Relaxed structures: VSn

The outermost plane of Sn on both faces of a (10-11) film of VSn was replaced by Ge, In or Pb. The film has 14 atoms in its cell. They relaxed, at the in-plane lattice that an earlier step gave it.

A (10-11) film of VSn, about 8 Å thick, relaxed in PBEsol:
14
Lattice="7.0795 0 0 -2.0565 4.9888 0 0 0 19.5438" pbc="T T F"
Sn 2.811 1.159 6.327
V 1.63 3.59 6.7
Sn 4.227 4.661 7.053
V 0.899 1.834 8.106
V -0.126 4.321 8.106
Sn 2.369 3.895 9.288
Sn 5.933 2.446 9.772
V 4.905 4.94 9.772
Sn 2.417 0.996 10.256
V 4.913 0.571 11.437
V 3.888 3.057 11.437
Sn 0.559 0.231 12.491
V 3.156 1.301 12.843
Sn 1.975 3.733 13.216

A (10-11) film of VSn, about 8 Å thick, relaxed in r2SCAN:
14
Lattice="7.0795 0 0 -2.0565 4.9888 0 0 0 19.5438" pbc="T T F"
Sn 2.737 1.128 6.224
V 1.656 3.601 6.646
Sn 4.239 4.666 7.033
V 0.903 1.841 8.082
V -0.119 4.319 8.082
Sn 2.374 3.897 9.276
Sn 5.933 2.446 9.772
V 4.905 4.94 9.772
Sn 2.413 0.995 10.268
V 4.905 0.572 11.462
V 3.883 3.051 11.462
Sn 0.547 0.226 12.511
V 3.131 1.291 12.898
Sn 2.05 3.763 13.32

A (10-11) film of VSn, about 8 Å thick, with Ge for the outermost Sn, spin-polarized, relaxed in PBEsol:
14
Lattice="7.0795 0 0 -2.0565 4.9888 0 0 0 19.8882" pbc="T T F"
Ge 2.604 1.073 6.675
V 1.619 3.586 6.864
Sn 4.249 4.67 7.219
V 0.909 1.842 8.278
V -0.113 4.322 8.278
Sn 2.381 3.9 9.449
Sn 5.933 2.446 9.944
V 4.905 4.94 9.944
Sn 2.406 0.992 10.44
V 4.9 0.569 11.61
V 3.877 3.049 11.61
Sn 0.538 0.222 12.669
V 3.168 1.306 13.025
Ge 2.183 3.818 13.213

A (10-11) film of VSn, about 8 Å thick, with Ge for the outermost Sn, spin-polarized, relaxed in r2SCAN (doubtful):
14
Lattice="7.0795 0 0 -2.0565 4.9888 0 0 0 19.8882" pbc="T T F"
Ge 2.605 1.074 6.588
V 1.857 3.684 6.623
Sn 4.4 4.732 7.144
V 0.923 1.855 8.258
V -0.095 4.323 8.258
Sn 2.417 3.915 9.397
Sn 5.933 2.446 9.944
V 4.905 4.94 9.944
Sn 2.37 0.977 10.491
V 4.881 0.569 11.631
V 3.864 3.036 11.631
Sn 0.387 0.16 12.744
V 2.93 1.208 13.265
Ge 2.181 3.817 13.3

A (10-11) film of VSn, about 8 Å thick, with In for the outermost Sn, spin-polarized, relaxed in PBEsol:
14
Lattice="7.0795 0 0 -2.0565 4.9888 0 0 0 19.8882" pbc="T T F"
In 3.322 1.369 6.901
V 1.632 3.591 6.898
Sn 4.228 4.661 7.179
V 0.893 1.835 8.252
V -0.129 4.316 8.252
Sn 2.379 3.899 9.471
Sn 5.933 2.446 9.944
V 4.905 4.94 9.944
Sn 2.408 0.992 10.417
V 4.916 0.575 11.636
V 3.893 3.056 11.636
Sn 0.558 0.23 12.709
V 3.155 1.301 12.991
In 1.465 3.522 12.987

A (10-11) film of VSn, about 8 Å thick, with In for the outermost Sn, spin-polarized, relaxed in r2SCAN (doubtful):
14
Lattice="7.0795 0 0 -2.0565 4.9888 0 0 0 19.8882" pbc="T T F"
V 1.826 3.671 6.702
In 3.491 1.439 6.831
Sn 4.333 4.705 7.086
V 0.913 1.806 8.211
V -0.136 4.351 8.211
Sn 2.399 3.907 9.407
Sn 5.933 2.446 9.944
V 4.905 4.94 9.944
Sn 2.388 0.984 10.481
V 4.923 0.541 11.677
V 3.874 3.086 11.677
Sn 0.453 0.187 12.802
In 1.296 3.452 13.057
V 2.961 1.221 13.187

A (10-11) film of VSn, about 8 Å thick, with Pb for the outermost Sn, spin-polarized, relaxed in PBEsol:
14
Lattice="7.0795 0 0 -2.0565 4.9888 0 0 0 19.8882" pbc="T T F"
Pb 2.799 1.154 6.337
V 1.604 3.579 6.896
Sn 4.21 4.654 7.215
V 0.889 1.821 8.276
V -0.143 4.324 8.276
Sn 2.362 3.892 9.467
Sn 5.933 2.446 9.944
V 4.905 4.94 9.944
Sn 2.425 1 10.422
V 4.929 0.568 11.612
V 3.898 3.071 11.612
Sn 0.576 0.238 12.674
V 3.183 1.312 12.992
Pb 1.988 3.738 13.551

A (10-11) film of VSn, about 8 Å thick, with Pb for the outermost Sn, spin-polarized, relaxed in r2SCAN (doubtful):
14
Lattice="7.0795 0 0 -2.0565 4.9888 0 0 0 19.8882" pbc="T T F"
Pb 2.614 1.077 6.09
V 1.887 3.696 6.625
Sn 4.42 4.74 7.117
V 0.93 1.845 8.25
V -0.097 4.336 8.25
Sn 2.421 3.916 9.375
Sn 5.933 2.446 9.944
V 4.905 4.94 9.944
Sn 2.366 0.975 10.513
V 4.883 0.556 11.638
V 3.856 3.047 11.638
Sn 0.367 0.151 12.771
V 2.9 1.195 13.263
Pb 2.173 3.814 13.798
